Relaxed structures from a DFT study of Ta(CH3OH)(CH3O)(NH) adsorbed on N-terminated ε-TaN(10-11)

They can include metastable forms and reference structures, such as a clean host or a free molecule. Learned potentials proposed many of the starting structures, and made any amorphous part.

A slab (C2H8N49O2Ta49), relaxed in rev-vdW-DF2 with the first 56 atoms held:
110
Lattice="10.7408 0 0 0 10.4199 0 0 0 27.5" pbc="T T F"
N 3.712 1.023 6
N 9.083 3.628 6
N 3.712 6.233 6
N 9.083 8.838 6
Ta 5.541 0 6.553
Ta 0.17 2.605 6.553
Ta 5.541 5.21 6.553
Ta 0.17 7.815 6.553
Ta 2.224 0 6.961
N 7.594 0.559 6.961
Ta 7.594 2.605 6.961
N 2.224 3.164 6.961
Ta 2.224 5.21 6.961
N 7.594 5.769 6.961
Ta 7.594 7.815 6.961
N 2.224 8.374 6.961
Ta 9.648 0 7.369
Ta 4.277 2.605 7.369
Ta 9.648 5.21 7.369
Ta 4.277 7.815 7.369
N 0.735 1.023 7.922
N 6.106 3.628 7.922
N 0.735 6.233 7.922
N 6.106 8.838 7.922
N 5.292 1.023 8.447
N 10.662 3.628 8.447
N 5.292 6.233 8.447
N 10.662 8.838 8.447
Ta 7.12 0 9
Ta 1.75 2.605 9
Ta 7.12 5.21 9
Ta 1.75 7.815 9
Ta 3.803 0 9.408
N 9.174 0.559 9.408
Ta 9.174 2.605 9.408
N 3.803 3.164 9.408
Ta 3.803 5.21 9.408
N 9.174 5.769 9.408
Ta 9.174 7.815 9.408
N 3.803 8.374 9.408
Ta 0.486 0 9.816
Ta 5.857 2.605 9.816
Ta 0.486 5.21 9.816
Ta 5.857 7.815 9.816
N 2.315 1.023 10.369
N 7.685 3.628 10.369
N 2.315 6.233 10.369
N 7.685 8.838 10.369
N 6.872 1.023 10.894
N 1.501 3.628 10.894
N 6.872 6.233 10.894
N 1.501 8.838 10.894
Ta 8.7 0 11.447
Ta 3.33 2.605 11.447
Ta 8.7 5.21 11.447
Ta 3.33 7.815 11.447
N 5.378 3.155 11.842
N 0.021 5.77 11.844
N 0.011 0.557 11.866
Ta 0.031 2.594 11.874
Ta 5.384 5.198 11.856
Ta 0.019 7.808 11.851
N 5.383 8.359 11.86
Ta 5.395 10.396 11.851
Ta 2.064 0.003 12.268
Ta 7.431 2.6 12.261
Ta 2.067 5.208 12.284
Ta 7.432 7.82 12.267
N 3.907 1.009 12.783
N 9.261 3.624 12.792
N 3.897 6.238 12.796
N 9.274 8.839 12.808
N 8.415 1.008 13.342
N 3.058 3.586 13.338
N 8.398 6.224 13.33
N 3.047 8.826 13.317
Ta 4.984 2.59 13.909
Ta 10.271 5.257 13.883
Ta 4.97 7.802 13.94
Ta 10.333 0.02 13.95
Ta 1.524 7.843 14.242
N 1.635 0.579 14.341
N 6.996 3.158 14.334
Ta 6.869 5.175 14.269
N 6.991 8.386 14.333
Ta 6.88 10.404 14.281
Ta 1.575 2.576 14.368
N 1.609 5.8 14.355
Ta 3.729 0.026 14.592
Ta 9.065 2.644 14.579
Ta 9.075 7.84 14.595
Ta 3.744 5.161 14.671
N 5.383 0.975 15.162
N 5.389 6.152 15.17
N 0.029 8.799 15.203
N 10.707 3.641 15.303
N 2.664 4.053 16.135
Ta 0.919 5.037 16.315
H 0.534 7.908 16.484
H 3.071 3.478 16.877
O 0.977 7.127 17.028
H 2.772 8.059 17.568
O 0.224 4.577 18.025
C 1.884 7.617 18.046
H 9.489 3.127 18.097
C 9.943 3.912 18.73
H 2.175 6.765 18.673
H 1.36 8.362 18.66
H 9.158 4.626 19.023
H 10.357 3.443 19.636

A slab (C2H8N49O2Ta49), relaxed in rev-vdW-DF2 with the first 56 atoms held:
110
Lattice="10.7408 0 0 0 10.4199 0 0 0 27.5" pbc="T T F"
N 3.712 1.023 6
N 9.083 3.628 6
N 3.712 6.233 6
N 9.083 8.838 6
Ta 5.541 0 6.553
Ta 0.17 2.605 6.553
Ta 5.541 5.21 6.553
Ta 0.17 7.815 6.553
Ta 2.224 0 6.961
N 7.594 0.559 6.961
Ta 7.594 2.605 6.961
N 2.224 3.164 6.961
Ta 2.224 5.21 6.961
N 7.594 5.769 6.961
Ta 7.594 7.815 6.961
N 2.224 8.374 6.961
Ta 9.648 0 7.369
Ta 4.277 2.605 7.369
Ta 9.648 5.21 7.369
Ta 4.277 7.815 7.369
N 0.735 1.023 7.922
N 6.106 3.628 7.922
N 0.735 6.233 7.922
N 6.106 8.838 7.922
N 5.292 1.023 8.447
N 10.662 3.628 8.447
N 5.292 6.233 8.447
N 10.662 8.838 8.447
Ta 7.12 0 9
Ta 1.75 2.605 9
Ta 7.12 5.21 9
Ta 1.75 7.815 9
Ta 3.803 0 9.408
N 9.174 0.559 9.408
Ta 9.174 2.605 9.408
N 3.803 3.164 9.408
Ta 3.803 5.21 9.408
N 9.174 5.769 9.408
Ta 9.174 7.815 9.408
N 3.803 8.374 9.408
Ta 0.486 0 9.816
Ta 5.857 2.605 9.816
Ta 0.486 5.21 9.816
Ta 5.857 7.815 9.816
N 2.315 1.023 10.369
N 7.685 3.628 10.369
N 2.315 6.233 10.369
N 7.685 8.838 10.369
N 6.872 1.023 10.894
N 1.501 3.628 10.894
N 6.872 6.233 10.894
N 1.501 8.838 10.894
Ta 8.7 0 11.447
Ta 3.33 2.605 11.447
Ta 8.7 5.21 11.447
Ta 3.33 7.815 11.447
Ta 0.017 2.598 11.848
N 5.391 8.387 11.813
Ta 5.382 0.001 11.859
N 0.017 0.555 11.864
N 5.381 3.154 11.868
Ta 5.395 5.193 11.858
N 0.011 5.771 11.857
Ta 0.018 7.812 11.857
Ta 2.073 0.01 12.272
Ta 7.434 2.603 12.265
Ta 2.068 5.21 12.268
Ta 7.444 7.806 12.268
N 3.886 1.031 12.814
N 9.269 3.627 12.789
N 3.906 6.22 12.811
N 9.276 8.842 12.803
N 8.419 1.01 13.325
N 8.405 6.196 13.348
N 3.061 8.806 13.322
N 3.041 3.609 13.355
Ta 4.981 7.809 13.849
Ta 10.347 0.026 13.946
Ta 4.962 2.592 13.949
Ta 10.326 5.235 13.928
Ta 6.871 0.007 14.249
N 1.611 0.619 14.293
Ta 1.479 2.615 14.264
N 6.989 3.186 14.323
Ta 6.854 5.199 14.29
N 1.601 5.815 14.288
Ta 1.531 7.822 14.344
N 7.003 8.404 14.348
Ta 9.088 2.642 14.595
Ta 9.13 7.833 14.603
Ta 3.663 5.211 14.661
Ta 3.693 10.335 14.667
N 5.37 0.925 15.17
N 10.731 3.6 15.168
N 10.733 8.806 15.191
N 5.401 6.243 15.266
H 6.671 8.224 16.222
N 2.854 9.013 16.166
Ta 4.173 7.539 16.431
O 3.25 5.743 16.702
H 2.101 9.299 16.809
H 1.189 5.495 16.941
O 6.089 8.224 17.059
H 6.228 10.29 17.42
C 2.118 5.398 17.521
H 2.238 4.353 17.842
C 6.414 9.338 17.937
H 7.469 9.252 18.229
H 2.093 6.063 18.4
H 5.768 9.244 18.818

A slab (C2H8N49O2Ta49), relaxed in rev-vdW-DF2 with the first 56 atoms held:
110
Lattice="10.7408 0 0 0 10.4199 0 0 0 27.5" pbc="T T F"
N 3.712 1.023 6
N 9.083 3.628 6
N 3.712 6.233 6
N 9.083 8.838 6
Ta 5.541 0 6.553
Ta 0.17 2.605 6.553
Ta 5.541 5.21 6.553
Ta 0.17 7.815 6.553
Ta 2.224 0 6.961
N 7.594 0.559 6.961
Ta 7.594 2.605 6.961
N 2.224 3.164 6.961
Ta 2.224 5.21 6.961
N 7.594 5.769 6.961
Ta 7.594 7.815 6.961
N 2.224 8.374 6.961
Ta 9.648 0 7.369
Ta 4.277 2.605 7.369
Ta 9.648 5.21 7.369
Ta 4.277 7.815 7.369
N 0.735 1.023 7.922
N 6.106 3.628 7.922
N 0.735 6.233 7.922
N 6.106 8.838 7.922
N 5.292 1.023 8.447
N 10.662 3.628 8.447
N 5.292 6.233 8.447
N 10.662 8.838 8.447
Ta 7.12 0 9
Ta 1.75 2.605 9
Ta 7.12 5.21 9
Ta 1.75 7.815 9
Ta 3.803 0 9.408
N 9.174 0.559 9.408
Ta 9.174 2.605 9.408
N 3.803 3.164 9.408
Ta 3.803 5.21 9.408
N 9.174 5.769 9.408
Ta 9.174 7.815 9.408
N 3.803 8.374 9.408
Ta 0.486 0 9.816
Ta 5.857 2.605 9.816
Ta 0.486 5.21 9.816
Ta 5.857 7.815 9.816
N 2.315 1.023 10.369
N 7.685 3.628 10.369
N 2.315 6.233 10.369
N 7.685 8.838 10.369
N 6.872 1.023 10.894
N 1.501 3.628 10.894
N 6.872 6.233 10.894
N 1.501 8.838 10.894
Ta 8.7 0 11.447
Ta 3.33 2.605 11.447
Ta 8.7 5.21 11.447
Ta 3.33 7.815 11.447
Ta 0.017 2.598 11.848
N 5.391 8.387 11.813
Ta 5.382 0.001 11.859
N 0.017 0.555 11.864
N 5.381 3.154 11.868
Ta 5.394 5.194 11.858
N 0.011 5.771 11.857
Ta 0.018 7.811 11.857
Ta 2.073 0.01 12.272
Ta 7.434 2.603 12.265
Ta 2.068 5.21 12.268
Ta 7.444 7.806 12.268
N 3.886 1.031 12.813
N 9.269 3.627 12.789
N 3.906 6.22 12.811
N 9.277 8.842 12.803
N 8.419 1.01 13.325
N 8.405 6.196 13.348
N 3.061 8.806 13.323
N 3.041 3.609 13.355
Ta 4.981 7.809 13.849
Ta 10.347 0.026 13.946
Ta 4.962 2.592 13.948
Ta 10.326 5.235 13.927
Ta 6.871 0.008 14.248
N 1.611 0.618 14.293
Ta 1.479 2.615 14.264
N 6.989 3.186 14.323
Ta 6.854 5.199 14.29
N 1.601 5.815 14.288
Ta 1.531 7.821 14.344
N 7.003 8.405 14.348
Ta 9.088 2.642 14.595
Ta 9.13 7.834 14.603
Ta 3.663 5.211 14.661
Ta 3.693 10.336 14.667
N 5.37 0.925 15.17
N 10.731 3.6 15.168
N 10.734 8.805 15.191
N 5.401 6.244 15.267
H 6.665 8.234 16.216
N 2.86 9.018 16.171
Ta 4.173 7.539 16.431
O 3.25 5.743 16.703
H 2.106 9.303 16.813
H 1.196 5.446 16.934
O 6.088 8.233 17.056
H 6.134 10.304 17.42
C 2.123 5.395 17.525
H 2.269 4.366 17.884
C 6.403 9.362 17.919
H 7.478 9.336 18.141
H 2.071 6.089 18.379
H 5.823 9.228 18.84

A slab (C2H8N49O2Ta49), relaxed in rev-vdW-DF2 with the first 56 atoms held:
110
Lattice="10.7408 0 0 0 10.4199 0 0 0 27.5" pbc="T T F"
N 3.712 1.023 6
N 9.083 3.628 6
N 3.712 6.233 6
N 9.083 8.838 6
Ta 5.541 0 6.553
Ta 0.17 2.605 6.553
Ta 5.541 5.21 6.553
Ta 0.17 7.815 6.553
Ta 2.224 0 6.961
N 7.594 0.559 6.961
Ta 7.594 2.605 6.961
N 2.224 3.164 6.961
Ta 2.224 5.21 6.961
N 7.594 5.769 6.961
Ta 7.594 7.815 6.961
N 2.224 8.374 6.961
Ta 9.648 0 7.369
Ta 4.277 2.605 7.369
Ta 9.648 5.21 7.369
Ta 4.277 7.815 7.369
N 0.735 1.023 7.922
N 6.106 3.628 7.922
N 0.735 6.233 7.922
N 6.106 8.838 7.922
N 5.292 1.023 8.447
N 10.662 3.628 8.447
N 5.292 6.233 8.447
N 10.662 8.838 8.447
Ta 7.12 0 9
Ta 1.75 2.605 9
Ta 7.12 5.21 9
Ta 1.75 7.815 9
Ta 3.803 0 9.408
N 9.174 0.559 9.408
Ta 9.174 2.605 9.408
N 3.803 3.164 9.408
Ta 3.803 5.21 9.408
N 9.174 5.769 9.408
Ta 9.174 7.815 9.408
N 3.803 8.374 9.408
Ta 0.486 0 9.816
Ta 5.857 2.605 9.816
Ta 0.486 5.21 9.816
Ta 5.857 7.815 9.816
N 2.315 1.023 10.369
N 7.685 3.628 10.369
N 2.315 6.233 10.369
N 7.685 8.838 10.369
N 6.872 1.023 10.894
N 1.501 3.628 10.894
N 6.872 6.233 10.894
N 1.501 8.838 10.894
Ta 8.7 0 11.447
Ta 3.33 2.605 11.447
Ta 8.7 5.21 11.447
Ta 3.33 7.815 11.447
N 0.022 5.782 11.812
Ta 5.387 10.413 11.847
N 0.011 0.549 11.867
Ta 0.024 2.588 11.857
N 5.381 3.168 11.857
Ta 5.388 5.208 11.857
Ta 0.012 7.816 11.861
N 5.387 8.371 11.864
Ta 7.438 2.606 12.269
Ta 2.074 5.201 12.269
Ta 7.442 7.824 12.273
Ta 2.064 10.418 12.265
N 3.899 1.022 12.789
N 9.276 3.614 12.81
N 3.905 6.238 12.803
N 9.254 8.845 12.815
N 3.036 3.591 13.346
N 8.435 6.2 13.322
N 3.046 8.824 13.327
N 8.41 1.004 13.353
Ta 10.353 5.202 13.846
Ta 4.958 2.633 13.928
Ta 4.977 7.842 13.947
Ta 10.331 10.409 13.947
Ta 6.847 0.012 14.265
N 1.619 0.579 14.322
Ta 1.487 2.592 14.288
N 6.975 3.214 14.292
Ta 1.496 7.829 14.257
N 6.981 8.435 14.294
Ta 6.909 5.223 14.356
N 1.635 5.8 14.352
Ta 3.718 0.039 14.595
Ta 3.766 5.226 14.602
Ta 9.034 2.6 14.656
Ta 9.063 7.726 14.665
N 5.36 0.997 15.169
N 5.359 6.205 15.194
N 10.732 8.746 15.163
N 0.03 3.626 15.265
H 1.289 5.701 16.087
N 8.194 6.355 16.122
Ta 9.586 4.94 16.428
O 8.644 3.151 16.698
H 7.484 6.658 16.806
H 6.574 2.956 16.923
O 0.751 5.735 16.966
C 7.498 2.838 17.51
H 7.589 1.792 17.836
H 1.959 4.312 17.92
C 1.571 5.328 18.089
H 2.398 6.045 18.19
H 7.484 3.507 18.386
H 0.94 5.352 18.986

A slab (C2H8N49O2Ta49), relaxed in rev-vdW-DF2 with the first 56 atoms held:
110
Lattice="10.7408 0 0 0 10.4199 0 0 0 27.5" pbc="T T F"
N 3.712 1.023 6
N 9.083 3.628 6
N 3.712 6.233 6
N 9.083 8.838 6
Ta 5.541 0 6.553
Ta 0.17 2.605 6.553
Ta 5.541 5.21 6.553
Ta 0.17 7.815 6.553
Ta 2.224 0 6.961
N 7.594 0.559 6.961
Ta 7.594 2.605 6.961
N 2.224 3.164 6.961
Ta 2.224 5.21 6.961
N 7.594 5.769 6.961
Ta 7.594 7.815 6.961
N 2.224 8.374 6.961
Ta 9.648 0 7.369
Ta 4.277 2.605 7.369
Ta 9.648 5.21 7.369
Ta 4.277 7.815 7.369
N 0.735 1.023 7.922
N 6.106 3.628 7.922
N 0.735 6.233 7.922
N 6.106 8.838 7.922
N 5.292 1.023 8.447
N 10.662 3.628 8.447
N 5.292 6.233 8.447
N 10.662 8.838 8.447
Ta 7.12 0 9
Ta 1.75 2.605 9
Ta 7.12 5.21 9
Ta 1.75 7.815 9
Ta 3.803 0 9.408
N 9.174 0.559 9.408
Ta 9.174 2.605 9.408
N 3.803 3.164 9.408
Ta 3.803 5.21 9.408
N 9.174 5.769 9.408
Ta 9.174 7.815 9.408
N 3.803 8.374 9.408
Ta 0.486 0 9.816
Ta 5.857 2.605 9.816
Ta 0.486 5.21 9.816
Ta 5.857 7.815 9.816
N 2.315 1.023 10.369
N 7.685 3.628 10.369
N 2.315 6.233 10.369
N 7.685 8.838 10.369
N 6.872 1.023 10.894
N 1.501 3.628 10.894
N 6.872 6.233 10.894
N 1.501 8.838 10.894
Ta 8.7 0 11.447
Ta 3.33 2.605 11.447
Ta 8.7 5.21 11.447
Ta 3.33 7.815 11.447
N 5.379 3.154 11.843
N 0.021 5.771 11.845
Ta 0.016 7.809 11.849
N 0.011 0.562 11.86
Ta 0.029 2.598 11.868
Ta 5.385 5.198 11.856
N 5.383 8.358 11.865
Ta 5.396 10.396 11.851
Ta 2.066 0.004 12.268
Ta 7.431 2.6 12.261
Ta 2.068 5.208 12.282
Ta 7.431 7.82 12.27
N 3.908 1.008 12.785
N 9.261 3.629 12.791
N 3.899 6.234 12.799
N 9.27 8.84 12.801
N 8.414 1.01 13.34
N 3.061 3.581 13.33
N 8.405 6.226 13.331
N 3.044 8.825 13.318
Ta 10.332 0.034 13.938
Ta 4.986 2.585 13.907
Ta 10.277 5.262 13.891
Ta 4.965 7.8 13.948
N 1.636 0.586 14.334
N 7 3.158 14.33
Ta 6.879 5.175 14.266
Ta 1.497 7.868 14.267
N 6.993 8.389 14.332
Ta 6.879 10.405 14.278
Ta 1.577 2.577 14.375
N 1.634 5.816 14.375
Ta 3.728 0.011 14.595
Ta 9.078 2.653 14.578
Ta 9.095 7.851 14.604
Ta 3.76 5.143 14.658
N 5.378 0.972 15.163
N 5.396 6.14 15.168
N 0.016 8.835 15.163
N 10.696 3.65 15.324
N 2.657 3.904 16.069
Ta 1 5.043 16.267
H 2.616 7.393 16.554
H 3.12 3.344 16.788
O 1.991 6.889 17.173
H 0.812 8.559 17.634
H 8.899 4.143 17.87
O 0.016 5.065 17.9
C 1.437 7.816 18.149
C 9.468 4.893 18.448
H 8.909 5.842 18.421
H 2.265 8.302 18.682
H 0.839 7.213 18.838
H 9.556 4.554 19.492
